Relaxed structures from a DFT study of these cases:
- MoCl5 adsorbed on a full inhibitor layer of butanoic acid (bound by nPrCOOH + OH* → C4H7O2* + H2O; 4.5 per nm²) on amorphous Al2O3 with 7.2 OH per nm²
- the reaction [C4H7O2]* + MoCl5 → Cl* + [C4H7O2]MoCl4* at a full inhibitor layer of butanoic acid (bound by nPrCOOH + OH* → C4H7O2* + H2O; 4.5 per nm²) on amorphous Al2O3 with 7.2 OH per nm²
- the reaction MoCl5 → MoCl4* + Cl* at a full inhibitor layer of butanoic acid (bound by nPrCOOH + OH* → C4H7O2* + H2O; 4.5 per nm²) on amorphous Al2O3 with 7.2 OH per nm²
- the reaction O-H* + MoCl5 → O-MoCl4* + HCl at a full inhibitor layer of butanoic acid (bound by nPrCOOH + OH* → C4H7O2* + H2O; 4.5 per nm²) on amorphous Al2O3 with 7.2 OH per nm²
- MoCl5 adsorbed on a full inhibitor layer of butanoic acid (bound by nPrCOOH + OH* → C4H7O2* + H2O; 4.5 per nm²), less one molecule per cell, on amorphous Al2O3 with 7.2 OH per nm²
- the reaction O-H* + MoCl5 → O-MoCl4* + HCl at a full inhibitor layer of butanoic acid (bound by nPrCOOH + OH* → C4H7O2* + H2O; 4.5 per nm²), less one molecule per cell, on amorphous Al2O3 with 7.2 OH per nm²
- the reaction [C4H7O2]* + MoCl5 → Cl* + [C4H7O2]MoCl4* at a full inhibitor layer of butanoic acid (bound by nPrCOOH + OH* → C4H7O2* + H2O; 4.5 per nm²), less one molecule per cell, on amorphous Al2O3 with 7.2 OH per nm²
- the reaction MoCl5 → MoCl4* + Cl* at a full inhibitor layer of butanoic acid (bound by nPrCOOH + OH* → C4H7O2* + H2O; 4.5 per nm²), less one molecule per cell, on amorphous Al2O3 with 7.2 OH per nm²

They can include metastable forms and reference structures, such as a clean host or a free molecule. Learned potentials proposed many of the starting structures, and made any amorphous part.

A slab (Al36C16Cl5H38MoO65, net moment 1 μB), relaxed in r2SCAN+rVV10 with the first 52 atoms held:
161
Lattice="10.3634 0 0 -0.0736 10.699 0 0 0 32.5" pbc="T T F"
H 0.559 4.656 6
H 9.607 0.713 6.199
H 5.632 10.403 6.731
O 0.467 5.129 6.829
O 9.748 10.666 6.761
H 9.216 6.821 7.071
O 5.081 10.394 7.52
H 5.85 3.325 7.611
H 1.074 0.032 7.696
O 8.667 6.339 7.703
O 9.895 2.857 7.856
O 7.309 9.059 7.923
O 7.394 1.112 8.008
O 5.21 2.731 8.013
O 2.407 3.369 8.13
Al 9.449 4.684 8.081
Al 1.776 5.05 8.104
O 2.843 6.349 8.106
Al 8.641 10.293 8.097
O 1.708 0.529 8.281
Al 1.059 2.227 8.485
Al 5.694 1.061 8.626
O 7.882 4.029 8.639
O 9.609 8.793 8.656
Al 8.473 2.212 8.85
Al 5.698 9.097 8.78
Al 8.071 7.672 8.858
O 3.776 9.044 9.201
Al 3.864 3.176 9.336
O 0.419 4.942 9.326
O 9.387 0.712 9.424
Al 3.141 7.388 9.432
O 4.031 1.361 9.509
O 6.329 7.542 9.528
Al 2.936 10.63 9.5
O 5.972 10.427 9.972
Al 6.879 4.149 10.114
O 0.801 2.328 10.245
O 5.134 4.168 10.174
Al 10.305 8.272 10.16
O 1.593 7.613 10.329
O 9.011 7.104 10.36
O 7.605 2.534 10.503
O 2.728 4.054 10.619
Al 0.226 0.58 10.739
O 4.096 6.629 10.674
Al 0.954 4.024 10.781
O 1.936 10.629 10.955
O 7.274 5.504 11.122
Al 5.875 6.843 11.183
O 9.971 9.604 11.252
Al 4.009 4.947 11.604
Al 8.88 5.929 11.683
Al 5.922 10.145 11.658
O 10.055 4.567 11.931
Al 8.079 1.808 12.094
Al 1.982 7.299 12.081
O 6.382 8.429 12.158
O 9.796 1.281 12.28
O 7.003 0.513 12.544
O 2.47 5.672 12.544
O 5.233 5.967 12.619
O 4.411 10.511 12.55
O 0.277 7.49 12.699
Al 2.542 10.397 12.68
O 4.517 3.579 12.787
Al 10.075 9.196 12.908
O 2.74 8.541 13.08
O 2.326 1.438 13.202
O 7.64 3.131 13.162
O 8.615 5.968 13.482
O 0.892 10.219 13.605
Al 3.516 2.526 13.763
Al 6.029 3.311 13.774
Al 9.673 4.356 13.767
Al 7.07 8.456 13.813
Al 0.478 1.215 13.888
O 8.811 8.698 14.011
Al 5.233 0.137 14.159
O 0.217 2.928 14.316
Al 2.256 5.415 14.27
Al 5.143 6.124 14.323
Al 9.977 7.05 14.432
O 5.066 1.872 14.488
O 0.553 5.518 14.504
H 1.578 3.369 14.669
O 2.566 3.723 14.705
O 6.567 9.895 14.739
O 6.505 7.124 14.794
O 6.047 4.692 14.913
O 3.504 6.561 14.862
Al 2.835 8.345 14.948
O 3.821 9.925 15.023
O 9.228 0.993 15.091
Al 7.648 5.627 15.094
O 8.678 4.189 15.319
O 1.015 8 15.254
Al 7.975 10.536 15.612
O 1.607 1.187 15.76
Al 9.376 2.661 15.832
O 8.893 6.717 15.89
H 3.856 10.149 16.031
H 0.966 7.875 16.212
H 8.591 7.493 16.381
C 1.522 2.016 16.693
O 7.01 0.703 16.803
O 2.947 8.23 16.81
O 8.675 9.312 16.76
H 3.612 2.206 16.916
O 0.431 2.644 16.971
O 8.182 2.52 17.294
H 2.475 4.489 17.336
C 2.722 2.359 17.534
O 3.978 10.071 17.53
C 7.308 1.669 17.584
C 3.521 8.932 17.733
H 9.829 0.702 17.751
C 9.326 9.337 17.862
C 2.678 3.762 18.13
H 4.819 4.135 18.151
H 2.796 1.608 18.33
O 9.669 8.248 18.393
Cl 6.925 6.822 18.496
C 9.664 10.63 18.514
H 5.524 1.848 18.661
Cl 9.75 5.236 18.661
H 1.837 3.836 18.822
C 3.971 4.123 18.842
H 1.418 10.515 18.829
C 6.586 1.7 18.889
H 3.985 7.25 18.864
H 8.846 0.179 19.107
C 3.612 8.256 19.072
H 6.621 0.671 19.271
H 3.906 5.11 19.302
H 2.587 8.114 19.437
C 0.512 10.629 19.435
H 0.555 2.098 19.599
H 4.193 3.41 19.639
H 6.839 3.709 19.615
H 5.434 9.22 19.635
C 7.1 2.692 19.917
H 8.193 2.66 19.939
Mo 8.859 6.959 19.851
H 3.713 0.247 19.98
C 4.483 8.953 20.105
H 0.47 9.766 20.101
C 0.632 1.22 20.244
C 3.842 10.182 20.733
H 1.555 1.297 20.819
Cl 8.004 8.9 20.827
H 10.161 1.254 20.949
H 4.729 8.23 20.887
Cl 0.448 7.209 21.064
H 2.897 9.922 21.218
H 5.45 2.42 21.308
C 6.542 2.377 21.298
Cl 7.934 5.659 21.457
H 4.495 10.62 21.489
H 6.833 1.371 21.613
H 6.91 3.081 22.044

A slab (Al36C16Cl5H38MoO65, net moment 1 μB), relaxed in r2SCAN+rVV10 with the first 52 atoms held:
161
Lattice="10.3634 0 0 -0.0736 10.699 0 0 0 32.5" pbc="T T F"
H 0.559 4.656 6
H 9.607 0.713 6.199
H 5.632 10.403 6.731
O 0.467 5.129 6.829
O 9.748 10.666 6.761
H 9.216 6.821 7.071
O 5.081 10.394 7.52
H 5.85 3.325 7.611
H 1.074 0.032 7.696
O 8.667 6.339 7.703
O 9.895 2.857 7.856
O 7.309 9.059 7.923
O 7.394 1.112 8.008
O 5.21 2.731 8.013
O 2.407 3.369 8.13
Al 9.449 4.684 8.081
Al 1.776 5.05 8.104
O 2.843 6.349 8.106
Al 8.641 10.293 8.097
O 1.708 0.529 8.281
Al 1.059 2.227 8.485
Al 5.694 1.061 8.626
O 7.882 4.029 8.639
O 9.609 8.793 8.656
Al 8.473 2.212 8.85
Al 5.698 9.097 8.78
Al 8.071 7.672 8.858
O 3.776 9.044 9.201
Al 3.864 3.176 9.336
O 0.419 4.942 9.326
O 9.387 0.712 9.424
Al 3.141 7.388 9.432
O 4.031 1.361 9.509
O 6.329 7.542 9.528
Al 2.936 10.63 9.5
O 5.972 10.427 9.972
Al 6.879 4.149 10.114
O 0.801 2.328 10.245
O 5.134 4.168 10.174
Al 10.305 8.272 10.16
O 1.593 7.613 10.329
O 9.011 7.104 10.36
O 7.605 2.534 10.503
O 2.728 4.054 10.619
Al 0.226 0.58 10.739
O 4.096 6.629 10.674
Al 0.954 4.024 10.781
O 1.936 10.629 10.955
O 7.274 5.504 11.122
Al 5.875 6.843 11.183
O 9.971 9.604 11.252
Al 4.009 4.947 11.604
Al 8.885 5.938 11.691
Al 5.935 10.129 11.65
O 10.034 4.553 11.923
Al 8.083 1.819 12.095
Al 2.003 7.291 12.065
O 6.414 8.419 12.177
O 9.783 1.282 12.266
O 2.469 5.66 12.546
O 4.412 10.507 12.499
O 6.932 0.571 12.575
O 5.233 5.982 12.623
O 0.307 7.483 12.67
Al 2.549 10.41 12.673
O 4.521 3.563 12.758
Al 10.104 9.171 12.914
O 2.755 8.55 13.043
O 2.325 1.457 13.209
O 7.711 3.158 13.188
O 8.643 6.026 13.483
O 0.889 10.244 13.586
Al 6.047 3.303 13.724
Al 3.531 2.531 13.769
Al 9.527 4.369 13.775
Al 7.106 8.344 13.836
Al 0.465 1.242 13.858
O 8.849 8.629 14.046
Al 5.309 0.145 14.069
O 0.132 2.942 14.322
Al 2.235 5.413 14.272
Al 5.163 6.098 14.33
Al 9.966 7.01 14.382
O 5.097 1.862 14.459
O 0.523 5.495 14.507
H 1.589 3.374 14.708
O 2.561 3.717 14.729
O 6.598 9.834 14.706
O 3.508 6.56 14.834
O 5.979 4.622 14.869
O 6.539 7.066 14.896
Al 2.864 8.344 14.891
O 3.859 9.945 14.942
O 9.168 0.987 15.044
O 1.029 8.015 15.158
O 8.64 4.228 15.426
Al 7.417 5.506 15.648
Al 7.959 10.52 15.597
O 1.537 1.153 15.75
Al 9.33 2.638 15.792
H 3.901 10.183 15.925
H 0.89 8.173 16.104
O 8.952 6.709 16.226
H 8.571 7.595 16.37
O 3.011 8.293 16.744
O 8.892 9.412 16.692
C 1.405 1.881 16.757
O 6.961 0.546 16.867
O 0.344 2.577 16.985
O 8.1 2.413 17.203
H 3.448 1.82 17.3
Cl 1.407 5.883 17.321
C 7.176 1.623 17.512
O 4.122 10.074 17.488
Cl 6.296 5.476 17.579
C 3.689 8.922 17.646
C 9.705 9.46 17.667
C 2.487 1.941 17.803
O 0.161 8.504 17.836
H 9.926 0.819 18.133
H 2.895 4.006 18.169
H 2.373 1.023 18.394
Mo 9.917 6.539 18.366
H 6.045 2.989 18.607
H 4.481 7.235 18.573
H 5.446 1.299 18.682
C 6.33 1.936 18.7
C 2.445 3.168 18.706
C 9.675 10.57 18.652
H 1.403 3.439 18.887
Cl 9.072 4.565 18.884
C 3.955 8.138 18.903
H 8.63 10.618 18.977
Cl 8.051 7.637 19.163
H 2.99 7.791 19.291
H 5.623 9.339 19.489
H 1.266 10.261 19.483
H 8.144 2.12 19.849
C 0.242 10.384 19.842
H 4.229 2.838 19.886
H 3.675 0.008 20.012
C 7.13 1.743 20.003
C 3.165 2.999 20.032
C 4.753 8.876 19.966
H 7.214 0.672 20.214
H 0.396 1.806 20.32
H -0.008 9.45 20.348
Cl 0.656 6.71 20.36
H 2.772 2.152 20.599
H 3.05 3.895 20.646
H 5.14 8.144 20.681
C 3.946 9.936 20.703
C 0.227 0.848 20.819
H 6.414 3.518 21.015
C 6.52 2.447 21.206
H 3.068 9.494 21.183
H 9.607 0.89 21.292
H 5.536 2.048 21.451
H 4.539 10.424 21.479
H 0.97 0.745 21.61
H 7.159 2.322 22.082

A slab (Al36C16Cl5H38MoO65, net moment 1 μB), relaxed in r2SCAN+rVV10 with the first 52 atoms held:
161
Lattice="10.3634 0 0 -0.0736 10.699 0 0 0 32.5" pbc="T T F"
H 0.559 4.656 6
H 9.607 0.713 6.199
H 5.632 10.403 6.731
O 0.467 5.129 6.829
O 9.748 10.666 6.761
H 9.216 6.821 7.071
O 5.081 10.394 7.52
H 5.85 3.325 7.611
H 1.074 0.032 7.696
O 8.667 6.339 7.703
O 9.895 2.857 7.856
O 7.309 9.059 7.923
O 7.394 1.112 8.008
O 5.21 2.731 8.013
O 2.407 3.369 8.13
Al 9.449 4.684 8.081
Al 1.776 5.05 8.104
O 2.843 6.349 8.106
Al 8.641 10.293 8.097
O 1.708 0.529 8.281
Al 1.059 2.227 8.485
Al 5.694 1.061 8.626
O 7.882 4.029 8.639
O 9.609 8.793 8.656
Al 8.473 2.212 8.85
Al 5.698 9.097 8.78
Al 8.071 7.672 8.858
O 3.776 9.044 9.201
Al 3.864 3.176 9.336
O 0.419 4.942 9.326
O 9.387 0.712 9.424
Al 3.141 7.388 9.432
O 4.031 1.361 9.509
O 6.329 7.542 9.528
Al 2.936 10.63 9.5
O 5.972 10.427 9.972
Al 6.879 4.149 10.114
O 0.801 2.328 10.245
O 5.134 4.168 10.174
Al 10.305 8.272 10.16
O 1.593 7.613 10.329
O 9.011 7.104 10.36
O 7.605 2.534 10.503
O 2.728 4.054 10.619
Al 0.226 0.58 10.739
O 4.096 6.629 10.674
Al 0.954 4.024 10.781
O 1.936 10.629 10.955
O 7.274 5.504 11.122
Al 5.875 6.843 11.183
O 9.971 9.604 11.252
Al 4.009 4.947 11.604
Al 8.879 5.931 11.695
Al 5.915 10.146 11.656
O 10.047 4.557 11.928
Al 8.079 1.81 12.097
Al 1.99 7.293 12.073
O 6.383 8.438 12.166
O 9.788 1.269 12.287
O 2.474 5.667 12.541
O 4.403 10.512 12.544
O 6.957 0.547 12.558
O 5.234 5.969 12.616
O 0.282 7.48 12.675
Al 2.539 10.396 12.674
O 4.534 3.572 12.773
Al 10.082 9.188 12.906
O 2.746 8.541 13.065
O 2.329 1.433 13.206
O 7.681 3.14 13.181
O 8.611 5.956 13.497
O 0.894 10.215 13.605
Al 3.53 2.523 13.746
Al 6.049 3.322 13.766
Al 9.615 4.34 13.771
Al 7.083 8.453 13.822
Al 0.478 1.21 13.898
O 8.822 8.68 13.998
Al 5.261 0.147 14.132
O 0.185 2.916 14.327
Al 2.255 5.405 14.266
Al 5.165 6.122 14.32
Al 9.978 7.022 14.387
O 5.078 1.876 14.484
O 0.55 5.492 14.495
H 1.584 3.359 14.662
O 2.566 3.707 14.686
O 6.583 9.906 14.745
O 3.516 6.552 14.849
O 6.512 7.132 14.811
O 6.045 4.684 14.907
Al 2.858 8.324 14.922
O 3.869 9.891 15.023
O 9.211 0.979 15.143
O 1.037 7.978 15.207
Al 7.63 5.637 15.27
O 8.681 4.195 15.374
O 1.574 1.171 15.75
Al 7.932 10.562 15.677
Al 9.391 2.657 15.85
O 8.963 6.765 15.887
H 3.93 10.087 16.023
H 0.996 7.8 16.156
H 8.618 7.573 16.29
C 1.502 1.966 16.715
O 6.951 0.758 16.842
O 2.911 8.201 16.805
O 8.491 9.272 16.831
H 3.574 2.154 16.956
O 0.444 2.64 16.995
H 2.026 4.872 17.085
H 3.787 4.693 17.196
O 8.198 2.532 17.321
C 7.18 1.823 17.511
C 2.695 2.153 17.609
O 3.964 10.012 17.571
Cl 6.774 5.847 17.694
C 2.857 4.691 17.772
C 3.371 8.937 17.758
H 9.598 0.61 17.947
C 9.206 9.208 17.894
H 0.606 10.328 17.963
H 2.794 1.228 18.189
H 5.233 1.786 18.29
C 9.955 10.406 18.383
C 2.672 3.377 18.516
H 2.894 5.533 18.464
O 9.321 8.132 18.522
C 6.21 2.164 18.589
Cl 9.826 5.262 18.561
H 6.179 3.247 18.719
H 1.733 3.397 19.075
C 3.145 8.402 19.148
H 2.135 7.98 19.195
H 3.47 3.267 19.257
H 3.825 7.546 19.26
Mo 8.263 6.543 19.526
H 6.707 0.404 19.727
Cl 6.745 8.236 19.838
C 6.61 1.48 19.906
H 10.051 1.979 19.933
C 10.004 10.506 19.908
H 1.3 1.286 20.04
H 2.703 10.258 20.125
H 7.589 1.85 20.225
H 4.392 9.816 20.154
C 3.384 9.41 20.257
H 0.24 9.686 20.309
H 8.994 10.365 20.304
C 0.264 1.152 20.358
H 4.594 1.36 20.685
Cl 7.235 4.969 20.789
C 5.574 1.73 20.992
H 5.477 2.796 21.204
Cl 9.534 7.128 21.345
H 0.237 1.24 21.445
C 3.195 8.799 21.637
H 3.9 7.98 21.798
H 2.187 8.393 21.756
H 5.849 1.225 21.92
H 3.355 9.537 22.424

A slab (Al36C16H38O65), relaxed in r2SCAN+rVV10 with the first 52 atoms held:
155
Lattice="10.3634 0 0 -0.0736 10.699 0 0 0 30" pbc="T T F"
H 0.559 4.656 6
H 9.607 0.713 6.199
H 5.632 10.403 6.731
O 0.467 5.129 6.829
O 9.748 10.666 6.761
H 9.216 6.821 7.071
O 5.081 10.394 7.52
H 5.85 3.325 7.611
H 1.074 0.032 7.696
O 8.667 6.339 7.703
O 9.895 2.857 7.856
O 7.309 9.059 7.923
O 7.394 1.112 8.008
O 5.21 2.731 8.013
O 2.407 3.369 8.13
Al 9.449 4.684 8.081
Al 1.776 5.05 8.104
O 2.843 6.349 8.106
Al 8.641 10.293 8.097
O 1.708 0.529 8.281
Al 1.059 2.227 8.485
Al 5.694 1.061 8.626
O 7.882 4.029 8.639
O 9.609 8.793 8.656
Al 8.473 2.212 8.85
Al 5.698 9.097 8.78
Al 8.071 7.672 8.858
O 3.776 9.044 9.201
Al 3.864 3.176 9.336
O 0.419 4.942 9.326
O 9.387 0.712 9.424
Al 3.141 7.388 9.432
O 4.031 1.361 9.509
O 6.329 7.542 9.528
Al 2.936 10.63 9.5
O 5.972 10.427 9.972
Al 6.879 4.149 10.114
O 0.801 2.328 10.245
O 5.134 4.168 10.174
Al 10.305 8.272 10.16
O 1.593 7.613 10.329
O 9.011 7.104 10.36
O 7.605 2.534 10.503
O 2.728 4.054 10.619
Al 0.226 0.58 10.739
O 4.096 6.629 10.674
Al 0.954 4.024 10.781
O 1.936 10.629 10.955
O 7.274 5.504 11.122
Al 5.875 6.843 11.183
O 9.971 9.604 11.252
Al 4.009 4.947 11.604
Al 8.883 5.934 11.681
Al 5.902 10.141 11.651
O 10.059 4.571 11.931
Al 8.055 1.803 12.104
Al 1.989 7.295 12.078
O 6.373 8.436 12.163
O 9.773 1.279 12.278
O 2.476 5.667 12.549
O 4.397 10.523 12.532
O 6.947 0.523 12.572
O 5.241 5.962 12.614
O 0.287 7.479 12.688
Al 2.536 10.4 12.69
O 4.499 3.586 12.798
Al 10.085 9.182 12.906
O 2.744 8.54 13.071
O 2.311 1.444 13.218
O 7.614 3.128 13.164
O 8.624 5.979 13.475
O 0.88 10.229 13.602
Al 3.506 2.525 13.773
Al 6.013 3.327 13.777
Al 9.693 4.377 13.766
Al 7.081 8.476 13.814
Al 0.451 1.219 13.887
O 8.82 8.668 13.991
Al 5.266 0.158 14.12
O 0.184 2.925 14.322
Al 2.264 5.414 14.278
Al 5.146 6.135 14.313
Al 9.999 7.065 14.445
O 5.064 1.883 14.499
O 0.563 5.524 14.509
H 1.587 3.365 14.709
O 2.563 3.718 14.731
O 6.505 7.139 14.787
O 6.569 9.896 14.767
O 6.047 4.708 14.918
O 3.513 6.559 14.855
Al 2.845 8.339 14.941
O 3.81 9.955 14.977
O 9.137 1.002 15.085
Al 7.655 5.657 15.058
O 1.04 8.014 15.236
O 8.678 4.228 15.299
Al 7.938 10.541 15.704
O 1.505 1.199 15.788
Al 9.29 2.662 15.79
O 8.886 6.737 15.908
H 3.804 10.216 15.965
H 0.837 8.11 16.197
H 8.648 7.566 16.351
C 1.36 1.984 16.752
O 3.07 8.214 16.795
O 8.722 9.38 16.803
O 6.904 0.694 16.868
O 0.265 2.609 17.005
H 3.4 2.351 17.063
O 7.974 2.616 17.162
H 1.526 4.881 17.233
C 7.028 1.834 17.418
H 3.291 4.926 17.377
O 3.806 10.2 17.503
C 2.509 2.243 17.688
O 0.201 8.568 17.732
C 3.39 9.046 17.718
C 9.704 9.435 17.681
C 2.359 4.782 17.932
H 2.68 1.311 18.237
H 5.139 1.577 18.319
H 5.76 3.256 18.343
H 0.403 0.391 18.503
H 9.018 0.594 18.498
C 6.022 2.201 18.46
C 2.337 3.427 18.63
H 2.275 5.6 18.649
C 9.743 10.573 18.67
C 3.231 8.543 19.13
H 1.4 3.311 19.182
H 2.221 8.129 19.203
H 3.913 7.693 19.252
H 3.144 3.386 19.37
H 6.899 0.912 19.945
C 6.604 1.964 19.86
H 7.511 2.564 19.977
H 2.811 10.45 20.009
H 4.493 9.989 20.089
C 9.724 10.07 20.115
H 0.098 9.268 20.209
C 3.477 9.599 20.195
H 8.748 9.626 20.336
H 4.688 1.713 20.838
H 0.749 0.885 20.93
C 5.598 2.305 20.949
H 5.319 3.36 20.907
H 9.407 1.32 20.993
C 10.107 0.489 21.1
C 3.254 9.067 21.602
H 2.23 8.707 21.728
H 3.924 8.231 21.818
H 6.011 2.108 21.94
H 10.056 0.137 22.131
H 3.43 9.838 22.355

A slab (Al36C16H38O65), relaxed in r2SCAN+rVV10 with the first 52 atoms held:
155
Lattice="10.3634 0 0 -0.0736 10.699 0 0 0 30" pbc="T T F"
H 0.559 4.656 6
H 9.607 0.713 6.199
H 5.632 10.403 6.731
O 0.467 5.129 6.829
O 9.748 10.666 6.761
H 9.216 6.821 7.071
O 5.081 10.394 7.52
H 5.85 3.325 7.611
H 1.074 0.032 7.696
O 8.667 6.339 7.703
O 9.895 2.857 7.856
O 7.309 9.059 7.923
O 7.394 1.112 8.008
O 5.21 2.731 8.013
O 2.407 3.369 8.13
Al 9.449 4.684 8.081
Al 1.776 5.05 8.104
O 2.843 6.349 8.106
Al 8.641 10.293 8.097
O 1.708 0.529 8.281
Al 1.059 2.227 8.485
Al 5.694 1.061 8.626
O 7.882 4.029 8.639
O 9.609 8.793 8.656
Al 8.473 2.212 8.85
Al 5.698 9.097 8.78
Al 8.071 7.672 8.858
O 3.776 9.044 9.201
Al 3.864 3.176 9.336
O 0.419 4.942 9.326
O 9.387 0.712 9.424
Al 3.141 7.388 9.432
O 4.031 1.361 9.509
O 6.329 7.542 9.528
Al 2.936 10.63 9.5
O 5.972 10.427 9.972
Al 6.879 4.149 10.114
O 0.801 2.328 10.245
O 5.134 4.168 10.174
Al 10.305 8.272 10.16
O 1.593 7.613 10.329
O 9.011 7.104 10.36
O 7.605 2.534 10.503
O 2.728 4.054 10.619
Al 0.226 0.58 10.739
O 4.096 6.629 10.674
Al 0.954 4.024 10.781
O 1.936 10.629 10.955
O 7.274 5.504 11.122
Al 5.875 6.843 11.183
O 9.971 9.604 11.252
Al 4.009 4.947 11.604
Al 5.917 10.125 11.636
Al 8.886 5.936 11.693
O 10.064 4.566 11.945
Al 8.039 1.816 12.11
Al 1.976 7.268 12.074
O 6.382 8.433 12.158
O 9.757 1.295 12.273
O 4.399 10.519 12.45
O 6.911 0.541 12.592
O 2.472 5.647 12.571
O 5.242 5.97 12.622
O 0.271 7.459 12.687
Al 2.554 10.4 12.714
O 4.487 3.608 12.79
Al 10.079 9.167 12.903
O 2.734 8.515 13.048
O 2.288 1.483 13.184
O 7.596 3.14 13.164
O 8.623 5.959 13.494
O 0.871 10.235 13.568
Al 0.454 1.226 13.847
Al 3.479 2.562 13.752
Al 5.997 3.353 13.768
Al 9.708 4.375 13.79
Al 7.06 8.475 13.819
Al 5.256 0.22 14.023
O 8.797 8.663 13.974
Al 2.267 5.423 14.316
Al 5.137 6.15 14.324
O 0.198 2.916 14.365
O 5.035 1.914 14.469
O 0.564 5.533 14.533
Al 9.983 7.065 14.466
O 6.467 9.891 14.746
O 3.569 10.169 14.739
H 1.624 3.366 14.814
O 2.585 3.727 14.792
O 6.505 7.137 14.797
O 6.037 4.713 14.929
O 3.506 6.595 14.853
Al 2.791 8.36 14.908
O 9.092 1.006 15.075
Al 7.653 5.643 15.072
O 0.997 8.053 15.238
O 8.687 4.209 15.328
H 3.145 10.659 15.465
O 1.5 1.016 15.723
Al 7.815 10.61 15.67
Al 9.339 2.642 15.809
O 8.864 6.746 15.929
H 0.754 8.336 16.154
H 8.562 7.581 16.32
O 3.202 8.651 16.646
O 6.763 0.864 16.742
C 1.264 1.543 16.837
O 8.506 9.413 16.776
O 0.298 2.355 17.048
O 8.075 2.589 17.223
C 7 1.962 17.348
H 5.108 2.804 17.556
H 3.172 1.158 17.662
C 3.221 7.883 17.71
O 0.138 8.975 17.658
C 9.412 9.517 17.735
O 2.869 6.717 17.751
H 5.676 6.816 17.866
C 2.131 1.162 18.005
H 1.898 0.106 18.198
C 5.923 2.505 18.231
H 6.426 8.367 18.233
H 6.744 4.467 18.474
H 4.147 9.578 18.642
H 9.262 0.685 18.677
C 6.016 7.459 18.685
H 5.525 1.671 18.818
C 3.768 8.597 18.938
C 9.005 10.331 18.937
H 2.304 3.022 19.069
C 6.351 3.669 19.108
H 7.924 10.236 19.075
H 6.829 6.942 19.201
C 1.959 2.002 19.261
H 4.398 4.59 19.332
H 0.894 2.088 19.489
C 4.859 7.781 19.624
H 2.929 8.751 19.626
H 7.183 3.351 19.744
C 5.202 4.19 19.957
H 4.416 6.857 19.995
H 0.471 10.029 20.003
H 3.759 1.264 20.234
C 9.764 9.968 20.205
C 2.697 1.404 20.451
H 5.225 8.335 20.495
H 9.564 8.921 20.451
H 4.783 3.399 20.583
H 5.538 4.99 20.616
H 2.294 0.424 20.715
H 9.691 1.214 21.152
H 2.619 2.046 21.33
C 9.464 0.169 21.373
H 8.397 0.102 21.599
H 9.938 10.593 22.276
